Relaxed structures: Cs2CoS2F

In Cs2CoS2F, a fraction x of the S atoms was replaced by Se. Every composition used one cell of 12 atoms with 4 of these sites, and the atoms and the lattice relaxed.

Cs4Co2SeS3F2 (Cm), relaxed in PBEsol:
{"group": "Cm", "cell": {"a": 23.089, "b": 3.677, "c": 6.377, "beta": 105.99}, "sites": [["Co", "2a", 0.4973, 0, 0.5028], ["Co", "2a", 0.4981, 0.5, 0.9919], ["Cs", "2a", 0.1621, 0, 0.8352], ["Cs", "2a", 0.1672, 0.5, 0.3317], ["Cs", "2a", 0.3389, 0, 0.6736], ["Cs", "2a", 0.3395, 0.5, 0.1709], ["F", "2a", 0.2491, 0.5, 0.7504], ["F", "2a", 0.2518, 0, 0.2506], ["S", "2a", 0.0434, 0.5, 0.875], ["S", "2a", 0.452, 0.5, 0.619], ["S", "2a", 0.4536, 0, 0.1187], ["Se", "2a", 0.047, 0, 0.3802]]}

Cs4Co2SeS3F2 (Cm), relaxed in r2SCAN:
{"group": "Cm", "cell": {"a": 23.719, "b": 3.71, "c": 6.425, "beta": 105.58}, "sites": [["Co", "2a", 0.4975, 0, 0.5026], ["Co", "2a", 0.4982, 0.5, 0.992], ["Cs", "2a", 0.1636, 0, 0.8355], ["Cs", "2a", 0.1682, 0.5, 0.3326], ["Cs", "2a", 0.337, 0, 0.6718], ["Cs", "2a", 0.3383, 0.5, 0.1705], ["F", "2a", 0.2493, 0.5, 0.7524], ["F", "2a", 0.2518, 0, 0.2503], ["S", "2a", 0.0452, 0.5, 0.8764], ["S", "2a", 0.4506, 0.5, 0.6179], ["S", "2a", 0.4519, 0, 0.1168], ["Se", "2a", 0.0484, 0, 0.3812]]}

Cs4Co2Se3SF2 (Cm), relaxed in PBEsol:
{"group": "Cm", "cell": {"a": 23.367, "b": 3.754, "c": 6.503, "beta": 106.09}, "sites": [["Co", "2a", 0.4973, 0.5, 0.003], ["Co", "2a", 0.4982, 0, 0.493], ["Cs", "2a", 0.166, 0, 0.8347], ["Cs", "2a", 0.1675, 0.5, 0.3321], ["Cs", "2a", 0.3346, 0, 0.6723], ["Cs", "2a", 0.3392, 0.5, 0.1657], ["F", "2a", 0.2489, 0.5, 0.7498], ["F", "2a", 0.2519, 0, 0.2504], ["S", "2a", 0.4534, 0, 0.1219], ["Se", "2a", 0.0456, 0.5, 0.8804], ["Se", "2a", 0.0476, 0, 0.3803], ["Se", "2a", 0.4499, 0.5, 0.6164]]}

Cs4Co2Se3SF2 (Cm), relaxed in r2SCAN:
{"group": "Cm", "cell": {"a": 24.006, "b": 3.782, "c": 6.549, "beta": 105.74}, "sites": [["Co", "2a", 0.4976, 0.5, 0.0033], ["Co", "2a", 0.4984, 0, 0.4935], ["Cs", "2a", 0.1672, 0, 0.8353], ["Cs", "2a", 0.1686, 0.5, 0.3335], ["Cs", "2a", 0.3332, 0, 0.6701], ["Cs", "2a", 0.3374, 0.5, 0.1649], ["F", "2a", 0.2492, 0.5, 0.7502], ["F", "2a", 0.2518, 0, 0.2499], ["S", "2a", 0.4517, 0, 0.1204], ["Se", "2a", 0.0474, 0.5, 0.8822], ["Se", "2a", 0.049, 0, 0.3815], ["Se", "2a", 0.4487, 0.5, 0.6153]]}
